Relaxed structures: Cd(0001) on W2C(101) (ζ-Fe2N structure)

The metal film is strained to fit the substrate, and the learned potential PET-MAD placed it. DFT then relaxed the substrate's upper half and the film's two nearest planes, with the rest of the film rigid.

The strained film alone (64 Cd atoms), relaxed in r2SCAN+rVV10:
64
Lattice="0 6.0644 0 -21.0378 0 0 0 0 30.6062" pbc="T T F"
Cd -20.562 0.669 16.735
Cd -15.29 0.704 16.749
Cd -12.672 2.19 16.749
Cd -7.418 2.216 16.721
Cd -20.563 3.696 16.735
Cd -7.417 5.24 16.742
Cd -10.023 0.706 16.789
Cd -4.808 0.693 16.75
Cd -17.932 2.184 16.762
Cd -2.16 2.173 16.757
Cd -15.311 3.739 16.798
Cd -10.022 3.708 16.779
Cd -4.789 3.703 16.767
Cd -17.928 5.227 16.775
Cd -12.657 5.225 16.756
Cd -2.169 5.202 16.764
Cd -3.033 3.731 19.442
Cd -18.806 0.712 19.473
Cd -13.53 0.686 19.46
Cd -8.27 0.7 19.46
Cd -3.021 0.692 19.482
Cd -16.171 2.193 19.49
Cd -10.916 2.217 19.477
Cd -5.646 2.21 19.465
Cd -0.394 2.205 19.452
Cd -18.81 3.747 19.457
Cd -13.525 3.723 19.462
Cd -8.282 3.736 19.459
Cd -16.164 5.23 19.454
Cd -10.913 5.248 19.463
Cd -5.653 5.243 19.479
Cd -0.4 5.234 19.473
Cd -20.565 0.701 22.148
Cd -15.306 0.701 22.148
Cd -10.046 0.701 22.148
Cd -4.787 0.701 22.148
Cd -17.935 2.217 22.148
Cd -12.676 2.217 22.148
Cd -7.416 2.217 22.148
Cd -2.157 2.217 22.148
Cd -20.565 3.733 22.148
Cd -15.306 3.733 22.148
Cd -10.046 3.733 22.148
Cd -4.787 3.733 22.148
Cd -17.935 5.249 22.148
Cd -12.676 5.249 22.148
Cd -7.416 5.249 22.148
Cd -2.157 5.249 22.148
Cd -18.812 0.701 24.934
Cd -13.552 0.701 24.934
Cd -8.293 0.701 24.934
Cd -3.033 0.701 24.934
Cd -16.182 2.217 24.934
Cd -10.922 2.217 24.934
Cd -5.663 2.217 24.934
Cd -0.404 2.217 24.934
Cd -18.812 3.733 24.934
Cd -13.552 3.733 24.934
Cd -8.293 3.733 24.934
Cd -3.033 3.733 24.934
Cd -16.182 5.249 24.934
Cd -10.922 5.249 24.934
Cd -5.663 5.249 24.934
Cd -0.404 5.249 24.934

The substrate's slab alone (36 C and 72 W atoms), relaxed in r2SCAN+rVV10:
108
Lattice="0 6.0644 0 -21.0378 0 0 0 0 30.6062" pbc="T T F"
C -18.904 3.778 5.5
C -11.891 3.778 5.5
C -4.879 3.778 5.5
C -15.402 2.243 5.685
C -8.389 2.243 5.685
C -1.377 2.243 5.685
W -20.397 2.267 5.741
W -13.385 2.267 5.741
W -6.372 2.267 5.741
C -15.381 5.298 5.712
C -8.369 5.298 5.712
C -1.356 5.298 5.712
W -20.364 5.299 5.763
W -13.352 5.299 5.763
W -6.339 5.299 5.763
W -17.387 2.391 6.168
W -10.374 2.391 6.168
W -3.362 2.391 6.168
W -17.37 5.159 6.175
W -10.357 5.159 6.175
W -3.344 5.159 6.175
W -15.223 0.743 7.227
W -8.21 0.743 7.227
W -1.197 0.743 7.227
W -15.226 3.766 7.194
W -8.213 3.766 7.194
W -1.201 3.766 7.194
C -17.317 0.749 7.456
C -10.305 0.749 7.456
C -3.292 0.749 7.456
W -19.402 0.762 7.699
W -12.389 0.762 7.699
W -5.376 0.762 7.699
W -19.383 3.75 7.8
W -12.371 3.75 7.8
W -5.358 3.75 7.8
W -17.14 2.262 8.934
W -10.127 2.262 8.934
W -3.115 2.262 8.934
W -17.138 5.309 8.939
W -10.125 5.309 8.939
W -3.112 5.309 8.939
C -15.683 3.768 9.223
C -8.67 3.768 9.223
C -1.658 3.768 9.223
C -19.2 5.33 9.216
C -12.188 5.33 9.216
C -5.175 5.33 9.216
W -14.21 2.287 9.523
W -7.198 2.287 9.523
W -0.185 2.287 9.523
W -14.252 5.319 9.477
W -7.24 5.319 9.477
W -0.227 5.319 9.477
W -19.007 0.719 10.723
W -11.994 0.719 10.723
W -4.982 0.719 10.723
W -19.071 3.761 10.668
W -12.059 3.761 10.668
W -5.046 3.761 10.668
C -14.096 0.751 10.937
C -7.083 0.751 10.937
C -0.071 0.751 10.937
C -17.617 2.275 11.041
C -10.605 2.275 11.041
C -3.592 2.275 11.041
W -16.18 0.744 11.241
W -9.168 0.744 11.241
W -2.155 0.744 11.241
W -16.191 3.796 11.263
W -9.178 3.796 11.263
W -2.165 3.796 11.263
W -21.027 2.265 12.438
W -14.015 2.265 12.438
W -7.002 2.265 12.438
W -20.956 5.376 12.478
W -13.943 5.376 12.478
W -6.931 5.376 12.478
C -19.559 3.791 12.692
C -12.546 3.791 12.692
C -5.534 3.791 12.692
C -16.019 5.332 12.738
C -9.007 5.332 12.738
C -1.994 5.332 12.738
W -18.092 5.338 12.955
W -11.079 5.338 12.955
W -4.066 5.338 12.955
W -18.059 2.346 13.103
W -11.046 2.346 13.103
W -4.033 2.346 13.103
W -15.79 3.608 13.936
W -8.778 3.608 13.936
W -1.765 3.608 13.936
W -15.962 0.86 14.105
W -8.949 0.86 14.105
W -1.936 0.86 14.105
W -19.977 0.704 14.476
C -17.945 0.697 14.532
W -12.965 0.704 14.476
C -10.932 0.697 14.532
W -5.952 0.704 14.476
C -3.92 0.697 14.532
W -20.209 3.782 14.581
W -13.196 3.782 14.581
W -6.184 3.782 14.581
C -14.461 2.163 14.834
C -7.449 2.163 14.834
C -0.436 2.163 14.834

The strained film alone (64 Cd atoms), relaxed in r2SCAN+rVV10:
64
Lattice="0 6.0644 0 -21.0378 0 0 0 0 30.6062" pbc="T T F"
Cd -17.725 1.393 17.19
Cd -12.465 1.393 17.19
Cd -7.206 1.393 17.19
Cd -1.946 1.393 17.19
Cd -20.354 2.91 17.19
Cd -15.095 2.91 17.19
Cd -9.835 2.91 17.19
Cd -4.576 2.91 17.19
Cd -17.725 4.426 17.19
Cd -12.465 4.426 17.19
Cd -7.206 4.426 17.19
Cd -1.946 4.426 17.19
Cd -20.354 5.942 17.19
Cd -15.095 5.942 17.19
Cd -9.835 5.942 17.19
Cd -4.576 5.942 17.19
Cd -15.96 1.394 19.884
Cd -10.701 1.394 19.884
Cd -5.441 1.394 19.884
Cd -0.182 1.394 19.884
Cd -18.59 2.91 19.884
Cd -13.33 2.91 19.884
Cd -8.071 2.91 19.884
Cd -2.811 2.91 19.884
Cd -15.96 4.426 19.884
Cd -10.701 4.426 19.884
Cd -5.441 4.426 19.884
Cd -0.182 4.426 19.884
Cd -18.59 5.943 19.884
Cd -13.33 5.943 19.884
Cd -8.071 5.943 19.884
Cd -2.811 5.943 19.884
Cd -17.721 1.393 22.553
Cd -12.461 1.393 22.553
Cd -7.202 1.393 22.553
Cd -1.942 1.393 22.553
Cd -20.35 2.909 22.553
Cd -15.091 2.909 22.553
Cd -9.831 2.909 22.553
Cd -4.572 2.909 22.553
Cd -17.721 4.425 22.553
Cd -12.461 4.425 22.553
Cd -7.202 4.425 22.553
Cd -1.942 4.425 22.553
Cd -20.35 5.941 22.553
Cd -15.091 5.941 22.553
Cd -9.831 5.941 22.553
Cd -4.572 5.941 22.553
Cd -15.967 1.393 25.339
Cd -10.708 1.393 25.339
Cd -5.449 1.393 25.339
Cd -0.189 1.393 25.339
Cd -18.597 2.909 25.339
Cd -13.338 2.909 25.339
Cd -8.078 2.909 25.339
Cd -2.819 2.909 25.339
Cd -15.967 4.425 25.339
Cd -10.708 4.425 25.339
Cd -5.449 4.425 25.339
Cd -0.189 4.425 25.339
Cd -18.597 5.941 25.339
Cd -13.338 5.941 25.339
Cd -8.078 5.941 25.339
Cd -2.819 5.941 25.339
